Relaxed structures: amorphous Ti71Al20Nb9 oxide

A learned potential made each cell by melting and quenching, and DFT then relaxed it at 0 K.

A cell of the glass, with its volume free (Al7Nb3O66Ti24), relaxed in r2SCAN+rVV10:
100
Lattice="10.339 0 0 0 10.339 0 0 0 10.339" pbc="T T T"
O 5.635 0.297 0.128
O 3.86 8.543 0.123
Ti 5.596 4.406 0.292
O 1.97 6.347 0.263
O 7.757 9.018 0.295
O 9.493 3.722 0.387
Ti 5.587 8.777 0.436
O 6.94 6.011 0.636
Al 9.621 8.892 0.685
O 4.799 2.783 0.838
O 1.161 9.106 0.782
O 3.059 0.768 1.007
Al 8.127 3.434 1.485
O 1.78 3.818 1.53
O 4.437 5.448 1.522
O 9.727 0.241 1.662
Ti 1.482 0.434 1.676
Ti 2.46 5.61 1.751
O 7.487 1.785 1.876
O 5.839 8.041 2.069
O 6.597 4.178 2.215
O 9.476 7.973 2.176
Ti 6.029 6.264 2.434
O 0.494 5.563 2.503
O 2.829 7.256 2.659
Ti 8.726 0.979 2.947
O 1.294 1.878 3.009
Nb 5.721 2.606 3.049
O 5.231 0.787 3.087
O 9.192 3.212 3.086
Ti 0.755 3.802 3.32
O 7.775 6.102 3.344
Ti 9.587 6.764 3.36
O 1.932 9.951 3.407
O 7.639 10.03 3.663
O 4.402 3.377 3.991
O 5.462 6.466 4.148
Nb 2.655 8.322 4.101
O 2.215 4.699 4.212
O 4.423 8.918 4.316
O 7.054 2.617 4.434
O 0.839 7.425 4.41
Ti 5.833 10.019 4.407
O 9.951 0.337 4.487
Ti 1.331 1.047 4.775
O 9.981 5.08 4.803
O 8.732 7.658 4.939
Ti 8.464 3.805 5.017
O 0.606 2.758 5.065
Ti 6.986 6.777 5.08
Al 3.288 3.729 5.36
Ti 8.763 9.497 5.417
Ti 1.139 5.968 5.552
O 2.932 1.935 5.735
O 7.29 5.014 5.735
O 2.862 7.064 5.687
O 6.733 8.728 5.683
O 5.33 0.728 5.91
O 2.346 9.769 6.022
O 7.939 0.727 6.099
O 9.056 3.309 6.628
O 4.449 4.348 6.591
O 1.939 4.343 6.679
O 5.92 6.63 6.821
O 9.981 9.323 6.754
Ti 3.646 0.645 6.917
Al 0.504 3.163 6.875
O 0.485 6.678 7.087
Ti 2.82 8.077 7.239
O 0.717 1.433 7.28
Nb 6.712 1.419 7.292
Al 6.134 4.892 7.272
O 4.365 9.042 7.405
Ti 6.137 8.3 7.523
O 6.801 3.267 7.567
O 8.113 7.795 7.851
Ti 9.93 8 8.027
Ti 3.345 4.801 8.105
O 4.876 1.592 8.173
O 6.796 10.009 8.204
O 3.126 6.615 8.268
O 0.087 3.76 8.545
O 7.834 5.325 8.496
O 1.54 8.658 8.589
Ti 0.958 0.385 8.667
O 2.824 0.59 8.662
O 8.134 1.643 8.832
Ti 8.487 3.588 8.815
O 5.117 4.854 8.909
O 2.63 3.65 9.292
O 6.024 7.669 9.277
O 9.688 9.806 9.308
Al 7.973 0.005 9.481
Ti 7.808 6.856 9.603
O 9.61 7.321 9.865
Ti 4.275 1.352 10.06
O 0.873 1.531 10.197
Ti 0.951 3.362 10.197
O 7.167 3.529 10.232
Al 2.23 8.042 10.19

A cell of the glass, with its volume free (Al7Nb3O66Ti24), relaxed in r2SCAN+rVV10:
100
Lattice="10.584 0 0 0 10.584 0 0 0 10.584" pbc="T T T"
O 9.757 2.317 0.044
O 7.309 0.277 0.12
Al 3.935 8.85 0.074
O 1.989 2.335 0.156
O 6.997 2.963 0.48
O 8.008 7.286 0.46
Ti 7.187 9.033 0.474
Ti 6.076 1.459 0.594
Ti 9.438 6.336 0.555
O 0.384 7.577 0.612
O 3.065 10.399 0.628
O 5.007 4.873 0.8
Nb 3.505 3.795 0.868
O 5.534 8.923 0.943
O 2.204 5.271 0.986
O 0.371 10.326 0.973
Ti 0.494 1.808 1.2
O 8.801 4.685 1.347
O 2.882 8.173 1.49
Nb 1.689 6.723 1.99
O 8.248 9.235 2.126
O 5.507 1.141 2.278
O 0.496 3.267 2.324
O 10.456 6.045 2.436
Ti 2.479 9.919 2.424
O 1.824 1.084 2.631
Ti 9.837 9.846 2.573
O 3.585 3.503 2.659
O 9.734 1.098 2.777
Ti 9.692 4.343 2.957
O 8.005 3.203 3.242
O 1.004 9.06 3.241
O 2.432 6.507 3.634
O 3.651 10.082 3.763
Ti 5.471 0.527 3.957
Al 8.633 1.778 4.087
O 7.343 0.572 4.217
Ti 1.11 1.753 4.208
O 5.85 9.218 4.164
Al 3.874 3.587 4.434
O 5.539 4.526 4.387
O 8.729 5.188 4.356
O 9.512 9.706 4.432
O 10.132 2.763 4.642
Ti 7.619 9.2 4.713
Ti 7.263 4.082 4.766
O 4.823 2.077 4.859
O 2.272 2.802 4.922
O 8.1 7.487 4.863
O 0.664 5.118 5.131
Al 0.591 9.203 5.193
O 4.849 7.196 5.258
O 0.2 7.439 5.297
Ti 4.184 8.902 5.388
O 0.978 0.426 5.542
O 3.349 5.028 5.534
Ti 1.939 6.478 5.472
O 2.364 8.497 5.536
O 7.769 2.528 5.722
Ti 9.337 6.424 5.674
Ti 5.227 5.631 6.008
O 4.889 10.573 6.089
Ti 0.231 3.752 6.319
O 7.044 5.18 6.39
O 7.326 9.432 6.537
Al 4.799 1.781 6.679
O 4.684 3.567 6.945
O 9.526 4.854 6.935
O 10.343 9.33 6.907
O 10.025 2.15 7.07
O 4.418 8.612 7.341
Ti 0.115 0.47 7.448
O 2.22 6.411 7.357
O 8.649 7.069 7.442
Ti 8.039 1.912 7.476
O 1.578 3.684 7.507
Ti 3.19 4.483 7.588
O 6.25 1.224 7.712
O 4.593 6.027 7.723
Ti 5.732 9.871 7.845
O 3.44 1.52 7.865
Ti 8.616 8.859 7.904
O 8.876 0.349 8.08
Al 8.168 5.32 8.057
Al 3.375 7.473 8.257
O 8.026 3.376 8.514
O 1.207 0.336 8.977
O 6.995 8.958 8.964
O 6.786 5.521 9.168
O 2.334 8.53 9.337
O 4.568 10.233 9.346
O 3.554 4.465 9.392
O 9.727 8.866 9.419
Nb 3.052 1.01 9.574
O 9.326 5.3 9.601
Ti 5.131 5.645 9.668
O 4.371 7.312 9.811
Ti 0.738 9.12 10.11
Ti 8.54 3.598 10.375
O 4.424 2.181 10.483

A cell of the glass, with its volume free (Al7Nb3O66Ti24), relaxed in r2SCAN+rVV10:
100
Lattice="10.3661 0 0 0 10.3661 0 0 0 10.3661" pbc="T T T"
O 9.773 0.741 0.089
O 6.624 3.145 0.079
O 9.026 8.914 0.066
Al 10.188 4.821 0.366
O 9.257 3.22 0.463
Ti 4.865 3.112 0.621
O 4.009 1.3 0.682
Nb 0.643 1.957 0.803
O 6.889 6.979 0.831
Ti 3.803 9.715 0.815
O 4.013 7.674 0.932
O 4.582 4.822 0.994
O 9.893 6.446 1.121
O 7.418 0.958 1.253
O 0.953 3.946 1.641
Ti 0.923 7.488 1.571
O 5.442 9.625 1.648
Ti 7.734 3.062 1.811
O 7.641 4.748 2.175
O 1.215 1.18 2.328
O 2.811 9.371 2.315
O 5.813 2.488 2.425
O 2.14 6.439 2.447
Ti 6.236 0.471 2.633
Al 7.055 6.385 2.59
O 0.305 8.783 2.687
O 5.278 6.676 2.945
Ti 3.671 7.574 2.926
O 8.813 2.316 3.063
O 8.29 7.559 3.172
Ti 1.852 4.305 3.286
O 3.468 3.573 3.383
Al 1.411 10.113 3.454
O 7.481 9.989 3.754
O 4.912 0.757 4.029
Al 4.807 2.593 4.051
Ti 9.232 8.722 4.085
O 10.176 0.136 4.332
O 5.008 8.642 4.325
O 1.016 3.045 4.39
O 6.909 5.809 4.399
O 2.393 8.631 4.459
Ti 9.641 1.89 4.628
O 3.512 6.466 4.644
O 2.394 0.72 4.714
O 1.243 5.399 4.758
Al 3.733 9.884 4.843
O 6.285 3.019 4.972
Ti 5.278 6.689 4.995
O 9.024 3.923 5.298
Ti 6.663 9.348 5.306
O 0.011 7.785 5.354
Ti 1.808 7.109 5.511
Ti 7.294 4.463 5.586
O 8.245 8.615 5.812
O 8.387 1.398 5.924
O 4.116 2.428 5.872
Ti 2.261 2.01 6.082
Ti 0.413 4.25 6.099
O 0.327 2.105 6.351
O 5.429 5.459 6.378
O 5.923 7.937 6.445
O 6.314 0.198 6.587
O 3.917 9.64 6.569
Ti 5.711 2.014 6.778
O 0.039 5.806 6.916
O 7.926 5.806 6.877
Ti 9.274 7.257 7.006
O 2.004 3.85 7.115
O 2.275 7.238 7.189
O 6.757 3.434 7.381
Ti 9.284 1.539 7.481
O 2.345 1.108 7.588
Ti 6.319 6.451 7.721
O 9.402 3.406 8.007
Nb 5.08 9.414 7.972
O 10.011 10.308 8.034
O 4.884 1.266 8.217
O 7.837 7.568 8.433
O 0.02 7.798 8.438
O 7.921 1.64 8.84
Al 1.597 6.839 8.824
O 5.116 7.602 8.762
Al 2.378 4.203 8.889
Nb 7.81 3.78 8.99
O 6.187 5.314 9.134
Ti 3.131 1.369 9.223
O 3.245 5.849 9.211
O 6.558 9.783 9.234
O 3.715 9.716 9.299
O 3.888 3.227 9.363
O 0.99 5.239 9.463
Ti 0.281 9.542 9.547
O 1.627 2.681 9.681
O 8.717 5.329 9.684
Ti 7.905 0.198 10.072
Ti 4.702 6.314 10.212
Ti 8.31 7.162 10.163
O 1.734 0.304 10.261
O 1.513 8.043 10.273

A cell of the glass, with its volume free (Al7Nb3O68Ti25), relaxed in r2SCAN+rVV10:
103
Lattice="10.4852 0 0 0 10.4852 0 0 0 10.4852" pbc="T T T"
O 2.364 0.242 0.116
O 7.809 0.356 0.367
O 0.985 8.191 0.394
O 9.39 6.559 0.475
Ti 4.504 3.034 0.563
O 9.411 3.595 0.631
O 1.364 5.667 0.681
Ti 3.31 5.792 0.774
Ti 7.475 3.704 1.011
O 5.095 6.555 1.035
O 4.527 9.049 0.991
Nb 0.614 3.923 1.202
Ti 7.573 6.698 1.238
O 10.273 0.331 1.465
Al 3.514 10.447 1.504
O 4.169 1.599 1.556
Ti 0.307 7.103 1.737
O 5.787 3.737 1.842
O 3.377 4.164 1.847
Ti 8.478 0.654 2.111
O 2.839 7.147 2.281
O 7.847 5.127 2.377
O 7.998 2.371 2.529
O 8.921 7.499 2.539
O 6.505 7.732 2.539
O 0.802 2.759 2.666
Nb 4.546 7.721 2.685
O 2.149 10.421 2.726
O 0.038 5.4 2.76
O 7.322 10.041 3.032
Ti 0.671 1.034 3.159
O 4.383 9.786 3.196
Ti 4.602 3.82 3.4
O 0.55 8.194 3.386
O 4.678 5.677 3.484
Al 7.786 8.358 3.64
O 5.798 1.98 3.801
Ti 9.011 5.55 3.831
O 9.573 0.585 3.879
Ti 5.754 0.269 4.126
Al 7.378 2.882 4.245
O 7.424 6.752 4.536
Ti 2.92 10.342 4.52
O 6.168 4.181 4.556
O 3.442 3.274 4.733
O 8.797 4.005 4.74
O 4.702 7.714 4.708
O 1.68 1.191 4.845
Ti 5.736 5.92 5.068
O 8.764 8.744 5.128
Nb 0.354 8.104 5.177
O 2.265 8.882 5.303
O 4.384 0.273 5.492
O 9.736 6.479 5.492
O 6.783 10.172 5.487
O 7.943 1.914 5.631
O 0.768 3.787 5.728
O 1.62 6.643 5.736
Ti 8.673 0.182 6.034
Ti 2.228 2.821 6.005
Ti 3.4 7.438 6.191
O 4.426 5.812 6.336
O 0.034 9.68 6.327
Ti 7.986 7.195 6.418
Ti 9.292 3.182 6.6
O 7.072 5.549 6.558
O 10.012 1.524 6.827
O 6.564 8.136 6.754
Ti 5.586 9.771 7.046
Ti 1.096 5.324 7.137
O 4.025 8.772 7.235
O 2.571 4.128 7.432
O 5.709 1.07 7.529
O 2.163 1.41 7.452
Al 0.755 0.257 7.562
O 10.069 4.46 7.719
O 8.071 10.245 7.719
O 2.749 6.547 7.857
O 7.81 3.315 7.953
O 5.415 4.069 7.981
Al 4.014 5.215 8.111
O 8.287 6.746 8.264
Ti 6.202 2.503 8.415
Ti 6.917 5.337 8.426
O 0.485 6.756 8.472
O 1.449 9.343 8.555
O 5.464 6.429 8.739
Al 1.894 7.711 9.034
O 5.798 9.416 9
O 0.326 0.939 9.205
Ti 2.342 1.669 9.35
O 4.078 2.111 9.402
Al 9.559 7.215 9.355
Ti 7.665 9.654 9.529
O 9.418 8.976 9.619
O 3.814 4.695 9.9
O 3.309 7.379 10.034
Ti 5.105 7.943 10.006
O 6.407 2.671 10.292
Ti 0.532 10.024 10.319
O 1.636 3.012 10.401
O 7.288 5.205 10.364
O 7.107 8.01 10.46

A cell of the glass, with its volume free (Al7Nb3O66Ti24), relaxed in r2SCAN+rVV10:
100
Lattice="10.4519 0 0 0 10.4519 0 0 0 10.4519" pbc="T T T"
O 3.059 5.731 0.174
Ti 0.082 0.694 0.394
O 0.186 6.829 0.39
O 5.325 7.387 0.422
O 1.617 2.033 0.53
O 2.877 8.406 0.462
O 5.068 10.019 0.636
Ti 5.913 1.241 0.711
Ti 5.243 4.053 0.831
O 4.317 2.421 0.93
O 6.779 3.118 1.098
Ti 1.248 5.231 1.169
O 0.804 9.543 1.335
Ti 3.988 6.745 1.492
Ti 8.428 4.134 1.676
O 9.684 1.379 1.8
O 10.248 4.533 1.921
Al 2.798 2.154 2.06
O 4.872 5.261 2.11
O 3.026 0.333 2.238
O 6.42 0.744 2.307
O 2.361 3.979 2.306
O 7.656 5.536 2.313
Ti 2.447 9.183 2.264
O 2.099 6.47 2.439
O 6.889 8.366 2.511
Ti 5.589 9.483 2.472
O 4.106 8.249 2.666
O 9.563 7.491 2.978
Al 7.93 7.097 3.106
O 8.592 3.064 3.388
O 1.336 1.899 3.523
Ti 10.051 1.532 3.623
O 3.875 2.186 3.663
Ti 2.402 5.13 3.825
O 1.667 8.715 3.964
Al 0.356 7.509 4.083
O 5.219 9.961 4.372
O 10.238 10.323 4.443
O 3.939 5.676 4.59
O 0.946 5.959 4.671
O 6.63 1.983 4.825
O 7.425 6.944 4.841
Ti 4.983 1.354 4.918
Al 2.564 2.228 4.937
O 7.77 9.882 4.968
Nb 7.945 3.307 5.155
O 1.844 3.805 5.202
O 6.487 4.55 5.245
Al 1.382 9.904 5.269
O 9.638 2.226 5.431
O 2.632 0.6 5.624
O 9.128 4.902 5.623
O 10.031 7.917 5.747
Ti 6.21 9.226 5.806
Nb 5.267 5.833 5.931
O 5.171 7.725 6.037
Ti 9.124 9.65 6.049
O 4.102 2.539 6.071
Ti 0.536 4.733 6.251
Ti 8.293 6.573 6.377
O 5.784 0.302 6.736
O 1.845 8.858 6.689
O 0.26 0.333 6.785
O 7.891 8.41 7
O 1.8 5.809 7.114
O 7.943 2.633 7.188
O 4.332 4.909 7.249
Ti 9.748 1.792 7.385
O 6.849 6.076 7.416
Ti 0.817 7.497 7.41
O 0.431 3.337 7.478
O 8.451 0.191 7.662
Al 3.925 3.056 7.748
O 9.821 6.01 7.666
Ti 2.393 10.424 7.861
Ti 6.682 1.434 8.002
O 2.541 1.81 8.128
O 5.372 2.458 8.552
O 4.438 7.107 8.649
O 10.102 8.379 8.57
O 3.833 9.804 8.564
Ti 3.096 5.855 8.7
O 1.895 7.353 8.909
O 2.975 3.947 8.965
Nb 8.149 9.146 9.045
O 6.299 8.762 9.065
O 10.183 1.789 9.273
Ti 1.399 2.906 9.316
Ti 6.244 6.621 9.26
O 1.31 10.141 9.366
Ti 9.59 5.875 9.599
O 8.078 7.156 9.614
O 7.05 0.765 9.673
O 5.757 4.99 9.792
Al 4.548 8.768 9.827
O 0.739 4.598 9.856
Ti 1.031 8.489 10.211
O 8.6 4.603 10.268
O 9.146 9.847 10.419

A cell of the glass, with its volume free (Al7Nb3O68Ti25), relaxed in r2SCAN+rVV10:
103
Lattice="10.5244 0 0 0 10.5244 0 0 0 10.5244" pbc="T T T"
O 9.592 4.645 0.006
O 3.896 4.946 0.06
O 9.138 2.396 0.765
O 1.403 4.55 0.754
Nb 2.161 0.701 0.854
Al 5.866 2.149 0.902
O 6.179 8.953 0.851
O 6.11 6.328 1.136
Al 9.966 0.879 1.332
O 1.863 7.442 1.251
Ti 3.196 4.116 1.383
Ti 10.416 3.674 1.453
O 0.841 2.059 1.745
Ti 7.544 7.664 1.717
Al 0.361 8.383 1.696
O 0.739 10.121 1.75
O 4.936 3.426 1.798
O 9.156 8.521 2.098
O 3.474 0.634 2.201
O 3.92 8.538 2.174
O 6.106 1.05 2.321
Ti 6.357 4.758 2.343
Ti 5.312 9.756 2.308
O 8.685 0.617 2.525
O 3.126 5.506 2.635
O 7.418 3.345 2.7
O 7.873 6.205 2.865
O 10.108 4.467 3.032
Nb 2.814 7.297 3.077
O 6.828 8.73 3.139
Al 7.504 1.681 3.409
O 0.947 7.905 3.466
Al 8.531 9.62 3.58
O 2.792 2.854 3.686
O 5.762 5.374 3.874
Ti 3.456 1.217 4.094
O 4.667 10.027 4.128
O 4.185 7.357 4.371
O 10.091 10.145 4.352
O 7.338 0.238 4.593
O 0.402 2.496 4.605
Ti 9.571 3.765 4.623
Ti 7.486 6.695 4.632
O 8.807 8.066 4.713
O 8.195 2.578 5.004
O 2.152 0.511 5.163
Ti 2.018 3.783 5.207
Ti 0.143 8.521 5.171
O 4.83 1.606 5.324
O 8.539 5.4 5.317
O 2.316 5.741 5.314
Ti 4.492 5.846 5.336
Al 0.306 0.874 5.391
O 4.065 4.08 5.497
O 2.161 8.395 5.649
Nb 5.826 10.193 5.62
O 6.495 8.502 5.926
O 0.175 4.449 6.035
O 6.208 6.105 6.09
O 0.154 7.044 6.39
O 2.306 2.752 6.577
O 0.416 9.875 6.578
O 9.747 1.477 6.735
Ti 4.704 2.859 6.78
Ti 2.03 6.975 6.78
Ti 2.367 9.936 6.946
O 6.392 3.227 7.01
Ti 9.495 5.482 7.039
O 4.27 9.909 6.955
Ti 8.026 2.28 7.057
O 3.927 6.588 7.117
O 6.643 0.64 7.256
Ti 6.438 7.327 7.475
O 8.196 7.027 7.571
O 8.651 3.964 7.854
O 1.662 0.77 8.111
O 4.216 1.579 8.106
O 2.064 8.5 8.108
O 3.752 3.984 8.186
Ti 10.109 0.454 8.398
Ti 2.382 2.496 8.532
O 9.147 9.461 8.497
Ti 5.404 0.186 8.584
O 10.148 6.099 8.661
O 5.951 8.774 8.687
O 8.517 1.654 8.815
O 0.968 3.511 8.818
Ti 3.953 5.631 8.863
O 5.839 6.156 8.871
O 2.05 6.13 8.958
Ti 9.262 7.777 9.166
Al 0.7 5.047 9.656
Ti 8.433 3.29 9.821
O 3.938 7.447 10.017
Ti 2.154 8.006 9.968
O 0.11 0.64 10.143
O 5.576 0.866 10.217
Ti 5.715 7.521 10.236
O 7.956 7.492 10.346
O 0.173 8.12 10.316
O 2.688 9.784 10.321
O 2.821 2.275 10.481
O 6.795 3.353 10.464
